Relaxed crystal structures

Gd3InO (Pm-3m), relaxed in r2SCAN:
{"group": "Pm-3m", "cell": {"a": 4.835}, "sites": [["Gd", "3c", 0, 0.5, 0.5], ["In", "1a", 0, 0, 0], ["O", "1b", 0.5, 0.5, 0.5]]}

Pu3InN (Pm-3m), relaxed in r2SCAN:
{"group": "Pm-3m", "cell": {"a": 4.878}, "sites": [["Pu", "3c", 0, 0.5, 0.5], ["In", "1a", 0, 0, 0], ["N", "1b", 0.5, 0.5, 0.5]]}
